Relaxed structures from a DFT study of these cases:
- an O vacancy with 2 N in place of 2 O beside it near the interface of amorphous Al2O3 on amorphous InGaZn4O7
- an O vacancy near the interface of amorphous Al2O3 on amorphous InGaZn4O7

They can include metastable forms and reference structures, such as a clean host or a free molecule. Learned potentials proposed many of the starting structures, and made any amorphous part.

A periodic cell (Al52Ga11In11N2O152Zn44, charge +3, net moment 1 μB), relaxed in r2SCAN:
272
Lattice="11 0 0 0 11 0 0 0 25.5228" pbc="T T T"
Zn 3.61 4.424 0.046
O 2.237 0.357 0.06
Al 3.677 1.385 0.077
Zn 0.606 1.357 0.234
O 5.581 3.966 0.171
O 8.6 7.754 0.18
Al 10.739 4.588 0.344
Zn 2.287 7.012 0.414
Zn 10.562 7.93 0.397
Zn 5.141 8.664 0.372
Ga 6.699 0.519 0.516
O 7.043 9.743 0.59
In 7.585 5.816 0.659
O 3.266 8.871 0.807
Zn 8.659 2.342 1.42
O 6.054 7.204 1.427
O 3.024 5.612 1.454
O 3.985 1.919 1.737
O 10.451 1.574 1.846
O 6.91 1.383 2.133
O 7.786 4.011 2.086
O 10.89 4.478 2.138
O 0.909 7.626 2.079
In 7.773 8.455 2.134
In 5.741 3.209 2.275
Zn 4.502 6.532 2.377
Zn 1.373 5.714 2.582
O 8.77 6.632 2.619
Zn 2.392 8.908 2.638
Zn 10.708 10.916 2.816
O 9.546 9.374 2.998
Ga 3.065 0.96 3.056
O 1.681 10.686 3.071
Zn 0.345 2.806 3.177
O 4.92 4.889 3.331
Zn 10.487 7.664 3.488
O 3.807 7.891 3.642
In 8.939 4.838 3.682
O 6.956 9.554 3.687
Zn 6.344 0.59 3.831
O 2.164 2.421 3.849
O 4.424 10.973 3.813
O 5.46 2.488 4.42
O 1.941 5.447 4.469
Zn 5.243 8.976 4.45
In 3.458 3.861 4.602
Ga 8.66 9.979 4.649
O 10.197 3.379 4.724
O 10.29 0.156 4.829
O 0.945 8.361 4.822
Zn 5.741 5.78 4.859
O 9.94 6.323 5.136
Zn 2.623 7.273 5.086
Zn 1.077 10.319 5.143
O 7.553 5.022 5.326
O 7.649 0.39 5.396
O 6.353 7.397 5.624
Zn 4.338 0.594 5.669
In 0.363 4.845 5.783
Zn 9.384 1.563 5.892
O 8.911 8.645 5.914
Ga 8.122 6.869 6.009
O 4.621 4.663 6.098
O 2.468 0.298 6.156
In 6.428 3.259 6.177
O 4.951 9.745 6.242
In 10.791 7.968 6.569
Zn 1.42 1.681 6.826
O 1.75 3.59 6.753
O 3.246 7.658 6.875
Zn 6.615 10.691 6.91
O 5.424 1.418 7.114
O 8.166 2.46 7.14
Zn 5.336 8.092 7.242
Zn 2.905 9.605 7.301
O 0.854 9.479 7.443
O 0.5 6.177 7.527
O 10.687 1.476 7.588
O 8.593 6.835 7.882
Zn 4.583 5.058 7.986
O 6.151 3.959 8.256
Zn 2.282 6.814 8.277
O 6.704 9.493 8.44
Zn 9.644 2.834 8.499
Zn 10.997 10.786 8.531
Zn 4.144 1.165 8.552
Ga 1.865 3.813 8.594
O 5.53 6.697 8.571
Zn 6.861 2.192 8.688
Zn 7.206 5.557 8.795
O 3.792 10.281 8.937
Zn 10.155 5.718 8.973
O 2.611 2.196 9.074
O 3.037 5.109 9.175
O 8.717 4.415 9.308
In 8.216 8.395 9.384
O 0.312 3.97 9.541
O 9.527 10.039 9.685
O 2.192 7.708 9.943
O 5.621 1.276 9.964
Zn 5.62 10.174 10.009
O 8.473 1.921 10.061
O 1.092 10.975 10.174
Zn 5.329 7.304 10.348
O 10.227 7.01 10.475
In 2.741 9.596 10.638
Ga 8.497 0.237 10.749
O 7.371 6.899 10.69
Ga 8.298 3.586 10.941
In 1.987 1.698 11
Ga 0.927 7.208 11.136
Zn 3.344 5.024 11.168
O 7.252 9.991 11.192
O 4.664 8.874 11.265
Ga 5.361 2.319 11.437
O 6.527 3.767 11.411
Zn 10.835 10.134 11.371
Zn 0.248 4.299 11.519
O 3.712 3.145 11.849
O 4.738 6.141 11.882
O 3.061 0.22 11.983
O 9.4 4.666 11.952
Zn 8.919 6.701 11.965
O 1.597 5.68 12.058
O 0.9 8.762 12.12
O 9.538 0.216 12.293
O 0.578 2.528 12.281
Zn 6.432 5.491 12.317
O 5.5 1.208 12.952
Zn 4.729 7.854 12.98
Zn 7.651 9.55 13.001
O 8.197 2.44 13.187
Ga 9.987 1.786 13.285
Al 3.99 0.332 13.412
O 8.969 8.144 13.479
O 7.687 5.821 13.723
Zn 8.802 4.318 13.836
O 3.025 7.404 13.838
Zn 10.907 8.465 13.787
Zn 4.173 3.307 13.875
Al 1.948 6.002 13.921
Zn 1.483 2.47 14.202
O 6.372 8.258 14.166
Ga 6.839 1.761 14.335
O 2.532 4.296 14.281
O 0.307 6.627 14.32
O 4.232 9.795 14.295
O 0.187 0.99 14.39
O 10.341 3.486 14.474
O 7.119 10.734 14.595
O 3.206 1.332 14.669
Al 7.853 7.292 14.775
Al 2.862 8.75 14.949
O 1.26 9.485 14.912
N 5.425 2.711 15.284
Al 5.792 9.617 15.277
Al 0.331 10.812 15.62
O 8.051 1.741 15.86
O 9.66 10.108 15.937
Al 8.147 10.993 16.049
Al 4.277 1.392 16.137
O 4.405 5.094 16.144
O 2.009 6.083 16.053
O 6.762 6.493 16.142
Al 0.316 6.668 16.101
Al 10.665 3.656 16.155
Al 2.677 4.448 16.185
O 9.157 7.368 16.219
O 1.394 3.14 16.252
Al 5.794 4.056 16.497
N 7.283 5.26 16.49
O 5.207 10.94 16.496
O 3.356 8.318 16.576
O 6.743 9.028 16.726
O 10.44 5.293 16.755
O 0.708 0.492 17.127
O 0.458 8.155 17.145
Al 9.797 8.78 17.108
O 9.779 2.845 17.368
Al 3.568 6.352 17.419
Al 8.877 5.727 17.549
O 3.278 1.546 17.636
Al 1.512 1.921 17.58
Al 8.104 2.144 17.646
O 7.734 0.223 17.812
O 6.464 3.027 17.938
Al 6.452 7.597 17.863
Al 2.097 8.634 17.862
O 2.966 4.631 17.959
Al 6.086 10.382 18
O 5.126 6.491 18.356
O 7.832 6.76 18.593
O 2.575 7.173 18.653
O 9.496 9.447 18.717
O 2.434 10.1 18.763
O 1.09 2.889 18.976
O 5.78 8.919 18.986
O 9.177 4.686 19.058
Al 3.476 0.516 19.158
Al 10.186 3.157 19.193
O 5.257 0.411 19.269
O 8.838 1.897 19.298
Al 9.098 0.14 19.409
Al 5.861 3.199 19.632
Al 2.514 4.152 19.572
O 4.033 3.076 20.027
O 0.837 8.466 20.044
O 6.506 4.794 20.097
O 1.144 5.324 20.063
Al 5.226 5.997 20.077
Al 10.111 8.544 20.112
Al 8.202 5.696 20.174
O 10.79 0.276 20.274
Al 2.072 6.965 20.338
Al 1.35 10.174 20.384
O 9.427 7.033 20.486
O 3.613 5.586 20.619
Al 5.001 8.723 20.578
O 7.818 10.746 20.593
O 2.567 0.498 20.711
Al 6.218 0.429 20.914
O 10.546 3.107 21.001
O 3.301 8.396 20.992
O 6.078 2.18 21.069
O 5.882 7.264 21.135
Al 0.585 4.453 21.464
O 5.31 10.078 21.613
Al 10.815 1.478 21.683
O 9.648 9.239 21.678
Al 4.423 2.665 21.794
O 2.213 3.819 21.994
O 8.415 5.601 22.035
O 1.865 6.667 22.142
Al 9.103 7.325 22.22
O 1.087 10.074 22.311
Al 8.461 10.476 22.275
Al 2.46 0.364 22.525
O 9.304 1.133 22.526
Al 3.336 5.363 22.506
O 4.081 1.194 22.704
O 4.777 4.12 22.779
Al 3 8.115 22.766
O 1.168 1.636 22.904
O 6.884 0.38 22.951
O 10.813 4.885 22.997
O 7.686 8.015 22.967
O 4.262 6.871 23.119
Al 6.025 7.277 23.061
O 10.501 7.539 23.311
O 7.601 3.412 23.395
Al 8.989 4.624 23.358
Al 10.708 9.36 23.365
Al 5.122 10.614 23.384
O 3.325 9.91 23.507
Al 7.969 1.697 23.551
Al 0.878 6.383 23.687
Al 1.732 3.271 23.761
O 9.024 9.971 23.928
Al 6.088 4.263 23.988
O 2.341 5.101 24.076
O 5.808 8.913 24.079
O 6.596 5.93 24.173
O 2.007 7.894 24.252
Al 7.757 8.905 24.57
O 3.119 2.755 24.734
Al 2.191 9.621 25.036
O 5.105 0.462 25.085
O 0.468 3.173 25.091
O 9.115 4.742 25.146
O 0.369 9.59 25.075
O 8.062 1.5 25.279
O 0.402 6.161 25.443

A periodic cell (Al52Ga11In11N2O152Zn44, charge +4), relaxed in r2SCAN:
272
Lattice="11 0 0 0 11 0 0 0 25.5228" pbc="T T T"
O 2.244 0.356 0.09
Al 3.685 1.379 0.123
Zn 3.64 4.425 0.106
O 5.606 3.962 0.208
O 8.601 7.751 0.193
Zn 0.605 1.345 0.268
Al 10.745 4.592 0.391
Zn 2.278 7.008 0.436
Zn 5.134 8.665 0.409
Ga 6.703 0.511 0.546
Zn 10.552 7.938 0.468
O 7.036 9.735 0.608
In 7.583 5.801 0.707
O 3.256 8.862 0.821
O 6.046 7.199 1.44
Zn 8.662 2.334 1.454
O 3.021 5.615 1.479
O 3.977 1.924 1.777
O 10.451 1.566 1.87
O 7.785 3.985 2.124
O 0.904 7.622 2.094
In 7.769 8.438 2.146
O 6.909 1.375 2.156
O 10.891 4.479 2.182
In 5.742 3.192 2.312
Zn 4.506 6.52 2.399
Zn 1.378 5.715 2.61
O 8.748 6.603 2.612
Zn 2.393 8.898 2.659
Zn 10.712 10.895 2.819
O 9.55 9.351 2.992
Ga 3.058 0.945 3.083
O 1.679 10.672 3.074
Zn 0.35 2.791 3.196
O 4.918 4.872 3.347
Zn 10.488 7.65 3.511
O 3.804 7.879 3.647
In 8.952 4.821 3.696
O 6.96 9.538 3.692
Zn 6.344 0.556 3.829
O 4.43 10.945 3.794
O 2.151 2.392 3.906
Zn 5.233 8.974 4.441
O 5.419 2.461 4.454
O 1.956 5.437 4.478
In 3.46 3.848 4.632
Ga 8.668 9.968 4.642
O 10.299 0.136 4.822
O 10.211 3.36 4.754
O 0.949 8.335 4.825
Zn 5.744 5.778 4.862
O 9.944 6.311 5.115
Zn 2.631 7.259 5.096
Zn 1.083 10.286 5.152
O 7.557 5.012 5.329
O 7.654 0.384 5.374
Zn 4.354 0.616 5.647
O 6.364 7.398 5.606
In 0.378 4.847 5.785
Zn 9.378 1.56 5.852
O 8.922 8.636 5.902
Ga 8.13 6.862 5.982
O 2.487 0.294 6.123
O 4.639 4.665 6.108
In 6.428 3.26 6.18
O 4.935 9.75 6.227
Zn 1.4 1.714 6.619
In 10.794 7.969 6.579
O 1.805 3.592 6.725
O 3.267 7.646 6.871
Zn 6.609 10.692 6.877
O 5.429 1.409 7.126
O 8.158 2.429 7.115
Zn 5.335 8.084 7.214
Zn 2.939 9.604 7.282
O 0.89 9.481 7.409
O 10.727 1.489 7.511
O 0.529 6.181 7.5
O 8.619 6.828 7.846
Zn 4.593 5.037 7.996
O 6.16 3.942 8.271
Zn 2.313 6.781 8.265
Zn 9.668 2.825 8.42
O 6.676 9.487 8.39
O 5.539 6.691 8.546
Zn 0.07 10.83 8.467
Zn 4.142 1.144 8.552
Ga 1.905 3.755 8.577
Zn 6.849 2.154 8.657
Zn 7.216 5.555 8.756
Zn 10.19 5.702 8.932
O 3.792 10.263 8.944
O 2.66 2.187 9.14
O 8.741 4.402 9.204
O 3.049 5.071 9.18
In 8.169 8.376 9.3
O 0.328 3.948 9.47
O 9.536 9.992 9.554
O 2.296 7.651 9.946
O 5.639 1.256 9.971
O 8.517 1.888 9.998
Zn 5.601 10.156 9.981
O 1.096 10.946 10.156
Zn 5.283 7.292 10.311
O 10.336 6.977 10.431
Ga 8.499 0.182 10.612
O 7.399 6.848 10.61
In 2.754 9.568 10.653
Ga 8.315 3.573 10.817
In 2.002 1.642 11.026
Ga 1.023 7.145 11.129
O 7.257 9.956 11.101
Zn 3.389 4.976 11.173
Zn 10.797 9.934 11.176
O 4.688 8.854 11.271
Ga 5.38 2.296 11.443
O 6.582 3.717 11.419
Zn 0.286 4.275 11.426
O 9.441 4.608 11.823
Zn 8.991 6.686 11.844
O 3.73 3.108 11.884
O 4.776 6.118 11.865
O 3.097 0.187 11.999
O 1.635 5.621 12.077
O 0.982 8.743 12.055
O 9.528 0.05 12.178
O 0.501 2.481 12.208
Zn 6.511 5.51 12.196
Zn 7.663 9.604 12.934
O 5.536 1.193 12.976
Zn 4.765 7.822 12.976
Ga 9.981 1.589 13.078
O 8.291 2.387 13.219
O 9.061 8.227 13.262
Al 4.011 0.303 13.441
O 7.863 5.858 13.527
Zn 8.921 4.27 13.694
Zn 10.966 8.541 13.725
Zn 4.117 3.201 13.91
Al 1.956 6.008 13.943
O 3.056 7.397 13.852
O 6.468 8.238 14.123
Zn 1.237 2.734 14.183
Ga 6.855 1.753 14.335
O 2.537 4.291 14.335
O 0.347 6.722 14.299
O 4.277 9.752 14.306
O 0.097 1.129 14.416
O 10.548 3.869 14.491
Al 8.057 7.354 14.556
O 7.127 10.684 14.622
O 3.235 1.306 14.694
Al 2.871 8.758 14.948
O 1.301 9.585 14.87
N 5.437 2.7 15.321
Al 5.826 9.535 15.288
O 6.903 6.149 15.645
Al 0.344 10.897 15.592
O 8.07 1.709 15.832
O 9.69 10.189 15.93
Al 8.161 0 16.043
O 9.21 7.542 15.959
O 1.986 6.119 16.057
Al 0.288 6.781 16.076
Al 4.283 1.349 16.152
Al 10.614 3.908 16.192
Al 2.639 4.487 16.222
O 4.389 5.141 16.193
O 1.291 3.235 16.343
Al 5.713 4.042 16.548
N 7.254 5.276 16.452
O 5.207 10.888 16.516
O 3.333 8.318 16.597
O 6.639 8.86 16.781
O 10.511 5.507 16.966
Al 9.795 8.811 17.035
O 0.646 0.589 17.118
O 9.132 3.558 17.059
O 0.469 8.255 17.118
Al 3.544 6.411 17.428
Al 8.034 2.22 17.545
Al 1.514 1.967 17.578
O 3.264 1.553 17.651
Al 8.886 5.284 17.689
O 7.679 0.205 17.795
Al 2.076 8.654 17.87
O 6.409 3.04 17.986
O 2.956 4.663 17.995
Al 6.061 10.381 18.028
Al 6.483 7.644 18.089
O 5.115 6.553 18.396
O 7.811 6.53 18.478
O 2.536 7.193 18.688
O 9.465 9.428 18.677
O 2.382 10.113 18.787
O 9.156 1.862 18.914
O 1.037 2.907 18.981
O 5.888 8.967 19.136
Al 3.438 0.523 19.189
Al 9.144 0.135 19.336
O 5.216 0.409 19.292
O 9.229 4.577 19.35
Al 10.287 3.138 19.441
Al 2.517 4.201 19.61
Al 5.784 3.205 19.666
O 3.98 3.076 20.057
O 6.463 4.792 20.137
O 1.113 5.287 20.142
Al 5.187 6 20.117
O 0.785 8.445 20.109
Al 10.052 8.546 20.103
O 10.78 0.254 20.29
Al 8.163 5.643 20.284
Al 2.03 6.972 20.377
Al 1.318 10.165 20.415
O 9.221 7.103 20.458
O 3.58 5.582 20.642
O 7.86 10.91 20.569
Al 4.995 8.729 20.662
O 2.54 0.493 20.752
Al 6.21 0.453 20.934
O 3.283 8.409 21.032
O 6.041 2.199 21.085
O 10.627 3.004 21.165
O 5.864 7.248 21.172
Al 0.628 4.412 21.575
O 9.59 9.244 21.67
O 5.329 10.092 21.654
Al 10.888 1.348 21.809
Al 4.373 2.68 21.842
O 2.26 3.789 22.069
O 8.444 5.603 22.098
O 1.867 6.652 22.179
Al 9.067 7.356 22.233
O 1.004 10.157 22.342
Al 8.458 10.511 22.273
Al 2.474 0.358 22.575
O 9.332 1.12 22.59
Al 3.337 5.361 22.569
O 4.088 1.188 22.732
O 4.788 4.133 22.807
Al 2.999 8.104 22.811
O 6.893 0.4 22.957
O 1.218 1.625 23.019
O 7.658 8.009 23.003
O 10.821 4.883 23.06
Al 6.016 7.268 23.122
O 4.257 6.869 23.156
O 10.495 7.549 23.287
O 7.616 3.409 23.422
Al 9.001 4.624 23.424
Al 10.678 9.365 23.41
Al 5.126 10.622 23.42
O 3.3 9.907 23.518
Al 7.986 1.696 23.594
Al 0.859 6.396 23.722
Al 1.765 3.266 23.851
O 9.004 9.967 23.934
Al 6.098 4.253 24.023
O 2.347 5.107 24.13
O 5.784 8.918 24.105
O 6.598 5.92 24.207
O 1.982 7.903 24.272
Al 7.75 8.904 24.597
O 3.171 2.762 24.779
O 5.109 0.459 25.112
O 0.352 9.595 25.109
Al 2.175 9.623 25.072
O 0.496 3.179 25.158
O 9.117 4.722 25.203
O 8.069 1.488 25.313
O 0.382 6.172 25.469

A periodic cell (Al52Ga11In11N2O152Zn44), relaxed in r2SCAN:
272
Lattice="11 0 0 0 11 0 0 0 25.5228" pbc="T T T"
O 2.228 0.309 0.028
Al 3.671 1.338 0.069
Zn 3.615 4.387 0.059
Zn 0.597 1.309 0.223
O 5.568 3.89 0.179
O 8.603 7.732 0.181
Al 10.738 4.556 0.354
Zn 2.294 6.959 0.38
Zn 10.559 7.889 0.429
Zn 5.127 8.628 0.376
Ga 6.701 0.496 0.528
O 7.065 9.727 0.581
In 7.605 5.803 0.666
O 3.246 8.825 0.799
Zn 8.644 2.325 1.441
O 6.034 7.187 1.434
O 3.013 5.588 1.453
O 3.972 1.879 1.726
O 10.44 1.555 1.833
O 6.897 1.371 2.137
O 7.768 3.992 2.081
O 10.871 4.464 2.142
O 0.874 7.606 2.089
In 7.755 8.442 2.127
In 5.711 3.195 2.286
Zn 4.476 6.525 2.388
Zn 1.354 5.705 2.572
O 8.716 6.6 2.582
Zn 2.358 8.903 2.621
Zn 10.705 10.89 2.794
O 9.528 9.362 2.961
O 1.66 10.679 3.034
Ga 3.034 0.955 3.052
Zn 0.31 2.783 3.18
O 4.867 4.876 3.332
Zn 10.465 7.67 3.518
O 3.779 7.904 3.622
O 6.93 9.583 3.644
In 8.905 4.832 3.681
O 2.142 2.436 3.8
O 4.388 10.986 3.821
Zn 6.293 0.621 3.852
O 5.47 2.506 4.394
O 1.917 5.475 4.449
Zn 5.23 8.98 4.436
In 3.391 3.859 4.647
Ga 8.618 10.02 4.599
O 10.156 3.372 4.71
O 10.239 0.179 4.777
Zn 5.692 5.776 4.849
O 0.883 8.379 4.84
O 9.909 6.314 5.074
Zn 2.569 7.316 5.067
Zn 0.978 10.331 5.21
O 7.516 5.042 5.309
O 7.627 0.424 5.377
O 6.295 7.411 5.576
Zn 4.269 0.567 5.695
In 0.336 4.846 5.754
O 8.874 8.648 5.802
Zn 9.369 1.583 5.9
Ga 8.065 6.896 5.955
O 2.406 0.284 6.14
O 4.595 4.669 6.092
In 6.398 3.262 6.179
O 4.995 9.786 6.199
In 10.703 7.98 6.595
O 1.762 3.604 6.665
O 3.205 7.754 6.828
Zn 6.592 10.782 6.921
Zn 1.46 1.662 7.003
O 5.354 1.473 7.076
O 8.124 2.466 7.147
Zn 5.299 8.176 7.237
O 0.496 6.198 7.44
O 0.72 9.562 7.4
Zn 2.781 9.638 7.364
O 10.631 1.511 7.551
O 8.604 6.937 7.795
Zn 4.585 5.093 7.983
O 6.166 4.041 8.225
Zn 2.284 6.811 8.204
O 6.638 9.559 8.422
Zn 9.635 2.884 8.504
Ga 1.879 3.839 8.536
O 5.5 6.758 8.519
Zn 4.133 1.229 8.587
Zn 10.929 10.855 8.585
Zn 6.859 2.301 8.737
O 2.428 2.1 8.849
Zn 7.199 5.671 8.778
Zn 10.17 5.768 8.921
O 3.727 10.341 8.918
O 3.015 5.149 9.093
O 8.707 4.511 9.232
In 8.182 8.497 9.338
O 0.296 4.023 9.432
O 9.397 10.171 9.646
O 2.216 7.757 9.82
O 5.606 1.383 9.944
Zn 5.549 10.246 10.045
O 8.45 2.085 10.082
O 0.951 0.011 10.232
O 10.282 7.154 10.271
Zn 5.304 7.338 10.322
O 7.373 6.966 10.566
Ga 8.388 0.377 10.735
In 2.672 9.64 10.655
Ga 8.281 3.787 10.918
In 1.936 1.721 10.963
Ga 0.948 7.289 11.037
Zn 3.334 5.094 11.21
O 4.619 8.89 11.213
O 7.138 10.168 11.211
O 3.521 3.183 11.309
Ga 5.249 2.468 11.412
O 6.516 3.888 11.407
Zn 0.269 4.392 11.427
Zn 10.614 10.043 11.416
O 9.433 4.897 11.834
Zn 8.965 6.944 11.84
O 3.14 0.275 11.861
O 4.775 6.191 11.871
O 1.577 5.78 11.992
O 1.058 8.859 11.979
O 9.452 0.434 12.232
O 0.449 2.619 12.162
Zn 6.483 5.593 12.38
O 9.34 8.67 12.668
O 5.265 1.616 13.019
Zn 4.706 7.931 12.962
Zn 7.727 9.705 13.027
Ga 9.917 1.914 13.217
Al 3.888 0.528 13.408
O 8.359 2.925 13.492
O 7.822 6.126 13.656
Zn 0.004 8.679 13.689
Zn 9.228 4.818 13.829
O 2.984 7.556 13.81
Al 1.925 6.108 13.912
Zn 1.407 2.746 14.082
Zn 4.229 3.06 14.142
O 2.742 4.457 14.129
O 6.338 8.366 14.057
O 0.232 6.822 14.162
O 4.216 10.005 14.342
O 2.929 1.597 14.367
O 0.007 1.296 14.484
O 10.772 4.023 14.48
O 7.291 10.623 14.673
O 1.284 9.699 14.795
Al 2.865 8.912 14.925
Al 7.534 7.343 14.975
Ga 7.347 2.932 15.076
Al 5.807 9.812 15.247
Al 0.398 0.035 15.576
N 5.487 3.142 15.594
O 1.809 6.067 15.874
Al 0.184 6.8 15.946
O 9.063 7.736 15.89
Al 2.818 4.614 16.023
O 4.343 5.583 16.009
O 9.806 10.322 16.027
Al 8.193 0.017 16.109
O 8.195 1.703 16.115
O 1.609 3.296 16.235
Al 10.925 3.936 16.198
O 6.65 6.52 16.21
Al 5.969 4.886 16.273
O 5.446 0.163 16.564
N 7.731 4.211 16.602
O 3.256 8.366 16.557
O 6.39 8.913 16.693
O 10.358 5.528 16.805
O 1.063 0.564 17.034
Al 5.137 1.855 16.962
O 0.433 8.212 17.043
Al 9.799 8.884 17.025
O 10.143 2.95 17.345
Al 3.615 6.482 17.427
Al 1.795 2.027 17.46
Al 8.257 2.65 17.622
Al 8.761 5.37 17.561
O 3.518 1.633 17.809
Al 6.481 7.464 17.792
Al 2.018 8.65 17.816
O 3.096 4.713 17.863
O 7.8 10.796 17.853
Al 6.113 10.209 17.994
O 6.345 2.454 18.2
O 5.142 6.428 18.412
O 7.865 6.568 18.54
O 2.546 7.204 18.638
O 9.612 9.361 18.723
O 2.355 10.056 18.804
O 1.306 2.858 18.958
O 8.988 1.817 19.085
Al 10.4 3.018 19.141
O 9.19 4.468 19.133
O 5.947 8.766 19.073
Al 3.439 0.427 19.175
Al 9.016 0.057 19.255
O 5.191 0.159 19.325
Al 2.601 4.149 19.447
Al 5.845 3.087 19.741
O 4.045 3.101 20.095
O 6.54 4.685 20.104
O 1.223 5.255 20.058
Al 5.276 5.915 20.105
O 0.855 8.39 20.145
Al 10.13 8.457 20.109
Al 8.251 5.587 20.163
O 10.79 0.205 20.296
Al 2.118 6.933 20.339
Al 1.316 10.136 20.395
O 9.427 6.949 20.482
O 3.646 5.573 20.639
Al 5.081 8.639 20.603
O 7.839 10.776 20.6
O 2.571 0.426 20.764
Al 6.186 0.33 20.86
O 10.67 2.995 20.958
O 3.367 8.328 21.01
O 5.994 2.053 21.166
O 5.917 7.155 21.206
Al 0.68 4.347 21.442
Al 10.835 1.387 21.686
O 9.616 9.155 21.674
O 5.369 9.985 21.675
Al 4.328 2.621 21.849
O 8.433 5.529 22.048
O 2.287 3.734 22.068
O 1.895 6.601 22.148
Al 9.093 7.268 22.209
Al 8.486 10.459 22.256
O 1.066 10.03 22.362
O 9.317 1.112 22.547
Al 3.359 5.318 22.525
Al 2.447 0.299 22.564
O 4.047 1.138 22.784
O 4.791 4.074 22.816
Al 3.029 8.059 22.77
O 1.158 1.581 22.95
O 6.917 0.296 23.044
O 10.86 4.781 22.973
O 7.697 7.931 23.011
Al 6.037 7.209 23.098
O 4.271 6.817 23.177
O 10.502 7.462 23.296
O 7.619 3.357 23.412
Al 9.025 4.554 23.353
Al 10.702 9.284 23.37
Al 5.144 10.565 23.405
O 3.337 9.838 23.517
Al 7.977 1.639 23.575
Al 0.885 6.327 23.673
Al 1.718 3.231 23.789
O 9.047 9.923 23.915
Al 6.104 4.2 24.01
O 2.344 5.074 24.106
O 5.819 8.852 24.108
O 6.596 5.866 24.219
O 1.994 7.851 24.235
Al 7.763 8.881 24.564
O 3.099 2.724 24.768
Al 2.179 9.567 25.021
O 5.1 0.401 25.116
O 0.461 3.137 25.118
O 9.128 4.71 25.139
O 0.36 9.526 25.092
O 8.079 1.471 25.305
O 0.399 6.124 25.439
